Relaxed structures from a DFT study of Si(nPr)Cl3 adsorbed on TiN(111), with a full layer of NH in the places of the next N

They can include metastable forms and reference structures, such as a clean host or a free molecule. Learned potentials proposed many of the starting structures, and made any amorphous part.

A slab (C3Cl3H19N48O12SiTi48), relaxed in r2SCAN+rVV10 with the first 48 atoms held:
134
Lattice="10.3475 0 0 -5.1737 8.9612 0 0 0 31" pbc="T T F"
O 1.725 0 5
O 6.898 0 5
O -0.862 1.494 5
O 4.311 1.494 5
O 1.725 2.987 5
O 6.898 2.987 5
O -0.862 4.481 5
O 4.311 4.481 5
O -3.449 5.974 5
O 1.725 5.974 5
O -0.862 7.468 5
O 4.311 7.468 5
Ti 3.449 0 5.95
Ti 8.623 0 5.95
Ti 0.862 1.494 5.95
Ti 6.036 1.494 5.95
Ti -1.725 2.987 5.95
Ti 3.449 2.987 5.95
Ti 0.862 4.481 5.95
Ti 6.036 4.481 5.95
Ti -1.725 5.974 5.95
Ti 3.449 5.974 5.95
Ti -4.311 7.468 5.95
Ti 0.862 7.468 5.95
N 0 0 7.17
N 5.174 0 7.17
N 2.587 1.494 7.17
N 7.761 1.494 7.17
N 0 2.987 7.17
N 5.174 2.987 7.17
N -2.587 4.481 7.17
N 2.587 4.481 7.17
N 0 5.974 7.17
N 5.174 5.974 7.17
N -2.587 7.468 7.17
N 2.587 7.468 7.17
Ti 1.725 0 8.389
Ti 6.898 0 8.389
Ti -0.862 1.494 8.389
Ti 4.311 1.494 8.389
Ti 1.725 2.987 8.389
Ti 6.898 2.987 8.389
Ti -0.862 4.481 8.389
Ti 4.311 4.481 8.389
Ti -3.449 5.974 8.389
Ti 1.725 5.974 8.389
Ti -0.862 7.468 8.389
Ti 4.311 7.468 8.389
N 3.45 0 9.611
N 8.622 0.001 9.612
N 0.862 1.494 9.609
N 6.037 1.493 9.613
N -1.725 2.987 9.611
N 3.45 2.987 9.61
N 0.862 4.481 9.61
N 6.036 4.48 9.611
N -1.724 5.974 9.61
N 3.449 5.975 9.61
N -4.312 7.468 9.609
N 0.862 7.469 9.611
Ti 0.004 0.001 10.832
Ti 5.176 0 10.841
Ti 2.586 1.495 10.831
Ti 7.76 1.495 10.843
Ti 0.003 2.987 10.832
Ti 5.175 2.989 10.839
Ti -2.587 4.481 10.836
Ti 2.588 4.481 10.831
Ti -0.001 5.974 10.834
Ti 5.173 5.977 10.832
Ti -2.588 7.468 10.831
Ti 2.587 7.469 10.838
N 1.723 0.001 12.049
N -0.86 1.494 12.05
N 1.724 2.987 12.049
N -0.861 4.481 12.049
N 4.312 4.481 12.05
N 4.313 7.468 12.049
N 6.897 0.001 12.061
N 4.314 1.494 12.052
N 6.897 2.986 12.058
N -3.45 5.974 12.05
N 1.724 5.975 12.05
N -0.861 7.467 12.05
Ti 3.443 0.006 13.273
Ti 0.858 1.498 13.285
Ti 6.041 1.498 13.309
Ti -1.719 3.001 13.28
Ti 3.446 2.985 13.278
Ti 0.865 4.487 13.28
Ti 6.043 4.482 13.288
Ti -1.72 5.987 13.281
Ti 3.455 5.968 13.277
Ti -4.312 7.468 13.281
Ti 0.868 7.473 13.298
Ti 3.453 8.959 13.283
N 5.169 0 14.359
N 10.346 0 14.359
N 2.586 1.493 14.355
N 7.769 1.496 14.353
N -0.001 2.99 14.358
N 5.17 2.988 14.358
N -2.583 4.486 14.356
N 2.589 4.479 14.352
N 0.002 5.975 14.355
N 5.173 5.973 14.358
N -2.588 7.471 14.35
N 2.592 7.465 14.353
H 2.567 1.479 15.37
H 7.877 1.508 15.359
H 0.007 2.996 15.372
H 5.108 3.013 15.37
H -2.563 4.526 15.37
H 2.568 4.467 15.366
H -0.016 5.942 15.369
H 5.165 5.966 15.373
H 2.64 7.369 15.361
H -2.601 7.469 15.364
H -0.13 8.928 15.365
H 5.182 8.942 15.373
H 6.885 0.137 16.567
H 6.878 2.839 16.607
H 4.942 1.409 17.361
C 6.735 0.248 17.648
Cl -1.017 7.286 17.64
C 6.58 2.784 17.656
Cl 2.05 6.039 17.702
H 5.936 3.641 17.866
C 5.86 1.473 17.954
H 7.731 0.366 18.095
H 7.478 2.883 18.27
Si 0.893 7.619 18.298
H 5.55 1.459 19.004
Cl 0.849 7.631 20.339

A slab (C3Cl3H19N48O12SiTi48), relaxed in r2SCAN+rVV10 with the first 48 atoms held:
134
Lattice="10.3475 0 0 -5.1737 8.9612 0 0 0 31" pbc="T T F"
O 1.725 0 5
O 6.898 0 5
O -0.862 1.494 5
O 4.311 1.494 5
O 1.725 2.987 5
O 6.898 2.987 5
O -0.862 4.481 5
O 4.311 4.481 5
O -3.449 5.974 5
O 1.725 5.974 5
O -0.862 7.468 5
O 4.311 7.468 5
Ti 3.449 0 5.95
Ti 8.623 0 5.95
Ti 0.862 1.494 5.95
Ti 6.036 1.494 5.95
Ti -1.725 2.987 5.95
Ti 3.449 2.987 5.95
Ti 0.862 4.481 5.95
Ti 6.036 4.481 5.95
Ti -1.725 5.974 5.95
Ti 3.449 5.974 5.95
Ti -4.311 7.468 5.95
Ti 0.862 7.468 5.95
N 0 0 7.17
N 5.174 0 7.17
N 2.587 1.494 7.17
N 7.761 1.494 7.17
N 0 2.987 7.17
N 5.174 2.987 7.17
N -2.587 4.481 7.17
N 2.587 4.481 7.17
N 0 5.974 7.17
N 5.174 5.974 7.17
N -2.587 7.468 7.17
N 2.587 7.468 7.17
Ti 1.725 0 8.389
Ti 6.898 0 8.389
Ti -0.862 1.494 8.389
Ti 4.311 1.494 8.389
Ti 1.725 2.987 8.389
Ti 6.898 2.987 8.389
Ti -0.862 4.481 8.389
Ti 4.311 4.481 8.389
Ti -3.449 5.974 8.389
Ti 1.725 5.974 8.389
Ti -0.862 7.468 8.389
Ti 4.311 7.468 8.389
N 3.449 0 9.611
N 8.622 0 9.609
N 0.863 1.494 9.61
N 6.035 1.494 9.611
N -1.725 2.988 9.61
N 3.45 2.987 9.612
N 0.863 4.481 9.611
N 6.036 4.481 9.611
N -1.724 5.974 9.611
N 3.449 5.974 9.611
N -4.311 7.467 9.61
N 0.862 7.468 9.61
Ti 5.173 0 10.836
Ti 10.346 -0.001 10.83
Ti 2.588 1.494 10.836
Ti 7.764 1.495 10.833
Ti 0 2.989 10.833
Ti 5.173 2.989 10.839
Ti -2.585 4.481 10.835
Ti 2.588 4.482 10.838
Ti 0.001 5.974 10.835
Ti 5.174 5.975 10.836
Ti -2.588 7.467 10.834
Ti 2.587 7.469 10.834
N 6.9 -0.001 12.049
N -0.864 1.494 12.048
N 6.9 2.989 12.05
N -3.449 8.96 12.047
N 4.309 1.494 12.055
N 1.726 2.989 12.052
N -0.862 4.481 12.052
N 4.311 4.48 12.056
N -3.448 5.975 12.051
N 1.725 5.974 12.052
N -0.863 7.468 12.051
N 4.312 7.468 12.05
Ti 3.455 0.005 13.289
Ti 8.625 0.001 13.281
Ti 0.857 1.498 13.269
Ti 6.042 1.493 13.277
Ti -1.726 2.993 13.286
Ti 3.451 2.988 13.3
Ti 0.861 4.481 13.286
Ti 6.039 4.491 13.285
Ti -1.722 5.982 13.285
Ti 3.453 5.975 13.285
Ti -4.308 7.477 13.283
Ti 0.868 7.467 13.283
N 5.179 0.003 14.347
N 5.178 2.986 14.347
N 0 0.003 14.352
N 2.584 1.492 14.354
N 7.76 1.494 14.356
N -0.001 2.985 14.356
N -2.588 4.482 14.358
N 2.586 4.48 14.362
N 0.001 5.976 14.357
N 5.176 5.978 14.357
N -2.586 7.472 14.358
N 2.588 7.468 14.357
H 2.443 1.428 15.356
H 7.779 1.474 15.37
H -0.005 2.963 15.37
H 5.247 2.963 15.356
H -2.58 4.485 15.373
H 2.569 4.488 15.377
H -0.013 5.965 15.371
H 5.173 6.014 15.371
H -2.596 7.457 15.372
H 2.581 7.462 15.372
H 0.012 8.921 15.36
H 5.168 8.956 15.366
H 3.822 2.274 16.697
H 5.688 4.252 16.839
H 6.14 1.785 17.274
Cl 1.533 0.219 17.735
Cl -0.574 7.938 17.683
C 4.077 2.168 17.759
C 5.963 3.869 17.825
H 7.039 4.008 17.95
C 5.578 2.402 17.984
H 3.486 2.921 18.297
Si 3.458 0.537 18.355
H 5.457 4.485 18.573
H 5.868 2.061 18.983
Cl 3.487 0.474 20.396

A slab (C3Cl3H19N48O12SiTi48), relaxed in r2SCAN+rVV10 with the first 48 atoms held:
134
Lattice="10.3475 0 0 -5.1737 8.9612 0 0 0 31" pbc="T T F"
O 1.725 0 5
O 6.898 0 5
O -0.862 1.494 5
O 4.311 1.494 5
O 1.725 2.987 5
O 6.898 2.987 5
O -0.862 4.481 5
O 4.311 4.481 5
O -3.449 5.974 5
O 1.725 5.974 5
O -0.862 7.468 5
O 4.311 7.468 5
Ti 3.449 0 5.95
Ti 8.623 0 5.95
Ti 0.862 1.494 5.95
Ti 6.036 1.494 5.95
Ti -1.725 2.987 5.95
Ti 3.449 2.987 5.95
Ti 0.862 4.481 5.95
Ti 6.036 4.481 5.95
Ti -1.725 5.974 5.95
Ti 3.449 5.974 5.95
Ti -4.311 7.468 5.95
Ti 0.862 7.468 5.95
N 0 0 7.17
N 5.174 0 7.17
N 2.587 1.494 7.17
N 7.761 1.494 7.17
N 0 2.987 7.17
N 5.174 2.987 7.17
N -2.587 4.481 7.17
N 2.587 4.481 7.17
N 0 5.974 7.17
N 5.174 5.974 7.17
N -2.587 7.468 7.17
N 2.587 7.468 7.17
Ti 1.725 0 8.389
Ti 6.898 0 8.389
Ti -0.862 1.494 8.389
Ti 4.311 1.494 8.389
Ti 1.725 2.987 8.389
Ti 6.898 2.987 8.389
Ti -0.862 4.481 8.389
Ti 4.311 4.481 8.389
Ti -3.449 5.974 8.389
Ti 1.725 5.974 8.389
Ti -0.862 7.468 8.389
Ti 4.311 7.468 8.389
N 3.449 0 9.611
N 8.623 0 9.61
N 0.862 1.494 9.61
N 6.036 1.494 9.609
N -1.724 2.988 9.611
N 3.449 2.988 9.61
N 0.862 4.481 9.612
N 6.037 4.481 9.611
N -1.724 5.974 9.612
N 3.449 5.974 9.61
N -4.311 7.468 9.61
N 0.862 7.467 9.611
Ti 0 0.002 10.832
Ti 5.174 0.002 10.834
Ti 2.586 1.496 10.833
Ti 7.76 1.492 10.833
Ti 0 2.989 10.839
Ti 5.174 2.986 10.831
Ti -2.585 4.482 10.84
Ti 2.588 4.482 10.835
Ti -0.001 5.974 10.841
Ti 5.174 5.975 10.834
Ti -2.586 7.468 10.837
Ti 2.588 7.468 10.833
N 1.724 0.001 12.049
N 6.899 0.002 12.049
N -0.863 1.493 12.05
N 4.312 1.494 12.049
N 6.898 2.986 12.048
N 4.311 4.481 12.049
N 4.311 7.469 12.049
N 1.724 2.988 12.053
N -0.862 4.483 12.06
N -3.447 5.975 12.054
N 1.725 5.973 12.051
N -0.864 7.467 12.054
Ti 3.456 0.002 13.282
Ti 8.627 0.006 13.283
Ti 0.868 1.491 13.284
Ti 6.04 1.502 13.283
Ti -1.721 2.991 13.283
Ti 3.45 2.989 13.281
Ti 0.864 4.481 13.293
Ti 6.03 4.487 13.279
Ti -1.724 5.976 13.308
Ti 3.446 5.98 13.284
Ti -4.312 7.468 13.279
Ti 0.868 7.478 13.275
N 0.002 0 14.354
N 5.176 0.003 14.354
N 2.588 1.491 14.356
N 7.761 1.497 14.358
N 0 2.982 14.354
N 5.173 2.988 14.352
N 2.588 4.482 14.359
N 7.756 4.478 14.358
N 0.005 5.979 14.356
N 5.17 5.976 14.351
N -2.586 7.47 14.358
N 2.587 7.47 14.355
H 5.172 0.002 15.369
H 2.586 1.484 15.371
H 7.748 1.474 15.372
H -0.007 2.926 15.366
H 5.168 2.977 15.365
H 7.672 4.389 15.364
H 2.633 4.466 15.372
H 0.071 6.041 15.365
H 5.155 5.967 15.366
H -2.65 7.541 15.368
H 2.594 7.463 15.37
H 5.164 8.933 15.368
H -1.603 5.879 16.613
H 0.733 4.527 16.651
H -1.481 3.546 17.363
C 0.525 4.271 17.693
Cl 5.809 4.386 17.657
C -1.591 5.673 17.691
Cl -4.105 7.667 17.734
H 0.944 3.28 17.883
C -0.972 4.298 17.976
H -0.996 6.468 18.158
H 1.055 4.985 18.328
Si -3.308 5.877 18.329
H -1.149 4.015 19.019
Cl -3.332 5.824 20.37

A slab (C3Cl3H19N48O12SiTi48), relaxed in r2SCAN+rVV10 with the first 48 atoms held:
134
Lattice="10.3475 0 0 -5.1737 8.9612 0 0 0 31" pbc="T T F"
O 1.725 0 5
O 6.898 0 5
O -0.862 1.494 5
O 4.311 1.494 5
O 1.725 2.987 5
O 6.898 2.987 5
O -0.862 4.481 5
O 4.311 4.481 5
O -3.449 5.974 5
O 1.725 5.974 5
O -0.862 7.468 5
O 4.311 7.468 5
Ti 3.449 0 5.95
Ti 8.623 0 5.95
Ti 0.862 1.494 5.95
Ti 6.036 1.494 5.95
Ti -1.725 2.987 5.95
Ti 3.449 2.987 5.95
Ti 0.862 4.481 5.95
Ti 6.036 4.481 5.95
Ti -1.725 5.974 5.95
Ti 3.449 5.974 5.95
Ti -4.311 7.468 5.95
Ti 0.862 7.468 5.95
N 0 0 7.17
N 5.174 0 7.17
N 2.587 1.494 7.17
N 7.761 1.494 7.17
N 0 2.987 7.17
N 5.174 2.987 7.17
N -2.587 4.481 7.17
N 2.587 4.481 7.17
N 0 5.974 7.17
N 5.174 5.974 7.17
N -2.587 7.468 7.17
N 2.587 7.468 7.17
Ti 1.725 0 8.389
Ti 6.898 0 8.389
Ti -0.862 1.494 8.389
Ti 4.311 1.494 8.389
Ti 1.725 2.987 8.389
Ti 6.898 2.987 8.389
Ti -0.862 4.481 8.389
Ti 4.311 4.481 8.389
Ti -3.449 5.974 8.389
Ti 1.725 5.974 8.389
Ti -0.862 7.468 8.389
Ti 4.311 7.468 8.389
N 3.45 0 9.611
N 8.622 0 9.611
N 0.862 1.494 9.61
N 6.036 1.493 9.612
N -1.724 2.987 9.61
N 3.449 2.987 9.61
N 0.862 4.481 9.611
N 6.037 4.481 9.61
N -1.724 5.974 9.611
N 3.448 5.975 9.61
N -4.311 7.468 9.61
N 0.862 7.468 9.612
Ti 0.001 0.001 10.832
Ti 5.174 -0.001 10.841
Ti 2.586 1.497 10.834
Ti 7.761 1.493 10.836
Ti 0.001 2.987 10.833
Ti 5.173 2.99 10.833
Ti -2.587 4.479 10.834
Ti 2.587 4.481 10.833
Ti 0 5.975 10.84
Ti 5.173 5.974 10.831
Ti -2.586 7.468 10.836
Ti 2.587 7.469 10.838
N 1.724 0.002 12.049
N 4.31 1.495 12.05
N -3.449 5.973 12.049
N 4.31 7.468 12.048
N -0.862 1.493 12.051
N 1.725 2.986 12.051
N 6.899 2.989 12.05
N -0.862 4.481 12.051
N 4.312 4.48 12.051
N 1.724 5.975 12.053
N -0.861 7.467 12.059
N 1.725 8.96 12.057
Ti 3.446 0.002 13.285
Ti 8.62 0.005 13.289
Ti 0.862 1.493 13.285
Ti 6.043 1.504 13.279
Ti -1.718 2.997 13.281
Ti 3.454 2.986 13.286
Ti 0.87 4.479 13.279
Ti 6.041 4.487 13.286
Ti -1.721 5.981 13.29
Ti 3.452 5.972 13.278
Ti 0.864 7.473 13.303
Ti 6.029 7.47 13.272
N -2.592 7.469 14.35
N 5.171 0.007 14.35
N 2.588 1.492 14.357
N 7.762 1.498 14.354
N 0.001 2.988 14.357
N 5.176 2.986 14.359
N -2.585 4.482 14.356
N 2.588 4.48 14.356
N 0.002 5.971 14.361
N 5.174 5.977 14.354
N 2.59 7.466 14.36
N 5.172 8.959 14.353
H 5.14 0.092 15.358
H 2.565 1.479 15.371
H 7.776 1.518 15.368
H -0.001 2.97 15.371
H 5.175 2.996 15.374
H -2.586 4.479 15.37
H 2.591 4.463 15.37
H 0.023 5.887 15.371
H 5.176 5.977 15.369
H -2.702 7.445 15.356
H 2.638 7.405 15.371
H 5.172 8.931 15.367
H -0.748 7.538 16.634
H 1.604 8.815 16.628
H 4.65 0.886 17.507
C 6.631 0.048 17.693
Cl 1.574 0.192 17.683
Cl -3.345 5.856 17.728
C -0.726 7.71 17.719
H 7.107 1.002 17.93
C 5.148 0.074 18.049
H -0.177 6.867 18.158
Si -2.455 7.592 18.349
H 1.978 8.228 18.253
H 5.032 0.301 19.113
Cl -2.489 7.624 20.39

A slab (C3Cl3H19N48O12SiTi48), relaxed in rev-vdW-DF2 with the first 48 atoms held:
134
Lattice="10.362 0 0 -5.181 8.9737 0 0 0 31.0434" pbc="T T F"
O 1.727 0 5.007
O 6.908 0 5.007
O -0.863 1.496 5.007
O 4.317 1.496 5.007
O 1.727 2.991 5.007
O 6.908 2.991 5.007
O -0.863 4.487 5.007
O 4.317 4.487 5.007
O -3.454 5.982 5.007
O 1.727 5.982 5.007
O -0.863 7.479 5.007
O 4.317 7.479 5.007
Ti 3.454 0 5.958
Ti 8.635 0 5.958
Ti 0.863 1.496 5.958
Ti 6.045 1.496 5.958
Ti -1.727 2.991 5.958
Ti 3.454 2.991 5.958
Ti 0.863 4.487 5.958
Ti 6.045 4.487 5.958
Ti -1.727 5.982 5.958
Ti 3.454 5.982 5.958
Ti -4.317 7.479 5.958
Ti 0.863 7.479 5.958
N 0 0 7.18
N 5.181 0 7.18
N 2.591 1.496 7.18
N 7.772 1.496 7.18
N 0 2.991 7.18
N 5.181 2.991 7.18
N -2.591 4.487 7.18
N 2.591 4.487 7.18
N 0 5.982 7.18
N 5.181 5.982 7.18
N -2.591 7.479 7.18
N 2.591 7.479 7.18
Ti 1.727 0 8.401
Ti 6.908 0 8.401
Ti -0.863 1.496 8.401
Ti 4.317 1.496 8.401
Ti 1.727 2.991 8.401
Ti 6.908 2.991 8.401
Ti -0.863 4.487 8.401
Ti 4.317 4.487 8.401
Ti -3.454 5.982 8.401
Ti 1.727 5.982 8.401
Ti -0.863 7.479 8.401
Ti 4.317 7.479 8.401
N 3.455 0.001 9.624
N 8.634 0.001 9.625
N 0.864 1.496 9.623
N 6.045 1.496 9.626
N -1.728 2.992 9.624
N 3.455 2.991 9.623
N 0.864 4.488 9.623
N 6.044 4.487 9.624
N -1.727 5.983 9.623
N 3.454 5.983 9.623
N -4.318 7.479 9.623
N 0.864 7.48 9.624
Ti 0.004 0.002 10.849
Ti 2.59 1.498 10.847
Ti 0.003 2.992 10.848
Ti 2.591 4.488 10.847
Ti 0 5.983 10.85
Ti 5.181 5.986 10.848
Ti -2.591 7.479 10.848
Ti 5.183 0.002 10.856
Ti 7.772 1.498 10.857
Ti 5.182 2.994 10.854
Ti -2.591 4.488 10.851
Ti 2.591 7.48 10.853
N 1.726 0.001 12.065
N 6.907 0.001 12.076
N -0.862 1.496 12.066
N 4.319 1.497 12.068
N 1.726 2.992 12.065
N 6.907 2.992 12.073
N -0.863 4.489 12.064
N 4.318 4.488 12.066
N -3.454 5.984 12.066
N 1.726 5.984 12.066
N -0.862 7.479 12.066
N 4.319 7.479 12.066
Ti 3.448 0.005 13.29
Ti 0.858 1.499 13.3
Ti 6.049 1.499 13.321
Ti -1.722 3.004 13.295
Ti 3.451 2.99 13.294
Ti 0.866 4.493 13.295
Ti 6.05 4.489 13.303
Ti -1.723 5.995 13.295
Ti 3.459 5.976 13.292
Ti 0.869 7.482 13.311
Ti 6.043 7.479 13.297
Ti 3.457 8.972 13.3
N 5.177 0.001 14.384
N 10.36 0 14.386
N 2.589 1.496 14.382
N 7.778 1.5 14.379
N -0.001 2.994 14.383
N 5.177 2.992 14.383
N -2.586 4.492 14.381
N 2.592 4.486 14.378
N 0.002 5.984 14.38
N 5.18 5.982 14.384
N -2.591 7.481 14.378
N 2.594 7.476 14.379
H 2.571 1.486 15.406
H 7.871 1.524 15.396
H 0.007 3.001 15.408
H 5.118 3.018 15.403
H -2.567 4.528 15.404
H 2.57 4.48 15.402
H -0.018 5.958 15.402
H 5.173 5.978 15.409
H 2.64 7.387 15.397
H -2.602 7.481 15.401
H -0.111 8.94 15.401
H -5.172 8.959 15.409
H 6.915 0.186 16.681
H 6.829 2.888 16.724
H 4.915 1.394 17.48
Cl -0.93 7.21 17.724
C 6.757 0.293 17.77
C 6.516 2.827 17.778
Cl 2.215 6.105 17.812
H 5.835 3.668 17.978
C 5.838 1.488 18.077
H 7.755 0.442 18.224
H 7.41 2.963 18.406
Si 0.968 7.635 18.41
H 5.528 1.465 19.135
Cl 0.9 7.631 20.464

A slab (C3Cl3H19N48O12SiTi48), relaxed in vdW-DF2 with the first 48 atoms held:
134
Lattice="10.6041 0 0 -5.3021 9.1834 0 0 0 31.7688" pbc="T T F"
O 1.768 0 5.124
O 7.069 0 5.124
O -0.883 1.531 5.124
O 4.418 1.531 5.124
O 1.768 3.061 5.124
O 7.069 3.061 5.124
O -0.883 4.592 5.124
O 4.418 4.592 5.124
O -3.535 6.122 5.124
O 1.768 6.122 5.124
O -0.883 7.653 5.124
O 4.418 7.653 5.124
Ti 3.534 0 6.098
Ti 8.837 0 6.098
Ti 0.883 1.531 6.098
Ti 6.186 1.531 6.098
Ti -1.768 3.061 6.098
Ti 3.534 3.061 6.098
Ti 0.883 4.592 6.098
Ti 6.186 4.592 6.098
Ti -1.768 6.122 6.098
Ti 3.534 6.122 6.098
Ti -4.418 7.653 6.098
Ti 0.883 7.653 6.098
N 0 0 7.348
N 5.302 0 7.348
N 2.651 1.531 7.348
N 7.953 1.531 7.348
N 0 3.061 7.348
N 5.302 3.061 7.348
N -2.651 4.592 7.348
N 2.651 4.592 7.348
N 0 6.122 7.348
N 5.302 6.122 7.348
N -2.651 7.653 7.348
N 2.651 7.653 7.348
Ti 1.768 0 8.597
Ti 7.069 0 8.597
Ti -0.883 1.531 8.597
Ti 4.418 1.531 8.597
Ti 1.768 3.061 8.597
Ti 7.069 3.061 8.597
Ti -0.883 4.592 8.597
Ti 4.418 4.592 8.597
Ti -3.535 6.122 8.597
Ti 1.768 6.122 8.597
Ti -0.883 7.653 8.597
Ti 4.418 7.653 8.597
N 3.535 0.001 9.848
N 8.836 0.001 9.848
N 0.884 1.531 9.847
N 6.186 1.531 9.849
N -1.768 3.062 9.848
N 3.535 3.061 9.847
N 0.884 4.592 9.847
N 6.186 4.592 9.848
N -1.767 6.123 9.847
N 3.535 6.123 9.847
N -4.419 7.653 9.846
N 0.884 7.654 9.848
Ti 0.004 0.002 11.101
Ti 5.303 0.001 11.107
Ti 2.651 1.533 11.1
Ti 7.953 1.532 11.108
Ti 0.003 3.062 11.1
Ti 5.302 3.064 11.106
Ti -2.651 4.593 11.103
Ti 2.651 4.593 11.1
Ti -0.001 6.123 11.102
Ti 5.302 6.125 11.1
Ti -2.652 7.653 11.1
Ti 2.651 7.655 11.105
N 1.766 0.001 12.344
N -0.882 1.531 12.345
N 4.419 1.532 12.346
N 1.767 3.061 12.345
N -0.883 4.592 12.343
N 4.418 4.592 12.345
N -3.535 6.123 12.345
N 1.766 6.123 12.345
N -0.883 7.652 12.345
N 4.42 7.653 12.344
N 7.068 0 12.353
N 7.068 3.062 12.35
Ti 3.529 0.005 13.605
Ti 0.879 1.534 13.616
Ti 6.189 1.534 13.63
Ti -1.763 3.073 13.611
Ti 3.532 3.059 13.612
Ti 0.887 4.597 13.612
Ti 6.191 4.594 13.617
Ti -1.764 6.134 13.611
Ti 3.54 6.116 13.607
Ti 0.889 7.657 13.625
Ti 6.184 7.653 13.614
Ti 3.537 9.182 13.613
N 5.298 0 14.696
N 10.602 -0.001 14.698
N 2.65 1.53 14.695
N 7.959 1.533 14.691
N -0.001 3.064 14.696
N 5.299 3.061 14.697
N -2.648 4.596 14.695
N 2.652 4.591 14.692
N 0.001 6.123 14.692
N 5.301 6.121 14.697
N -2.652 7.655 14.691
N 2.654 7.651 14.691
H 2.639 1.521 15.715
H 8.023 1.548 15.707
H 0.005 3.07 15.716
H 5.261 3.083 15.714
H -2.635 4.619 15.714
H 2.638 4.591 15.712
H -0.016 6.101 15.711
H 5.294 6.119 15.717
H 2.692 7.586 15.707
H -2.657 7.655 15.71
H -5.296 9.173 15.717
H -0.085 9.164 15.71
H 7.089 0.192 17.141
H 7.023 2.897 17.158
H 5.086 1.435 17.913
Cl -0.979 7.453 18.077
C 6.904 0.283 18.217
C 6.712 2.846 18.204
Cl 2.174 6.264 18.187
H 6.047 3.692 18.398
C 6 1.511 18.511
H 7.883 0.407 18.698
H 7.601 2.966 18.829
Si 0.937 7.821 18.814
H 5.69 1.503 19.561
Cl 0.837 7.771 20.889
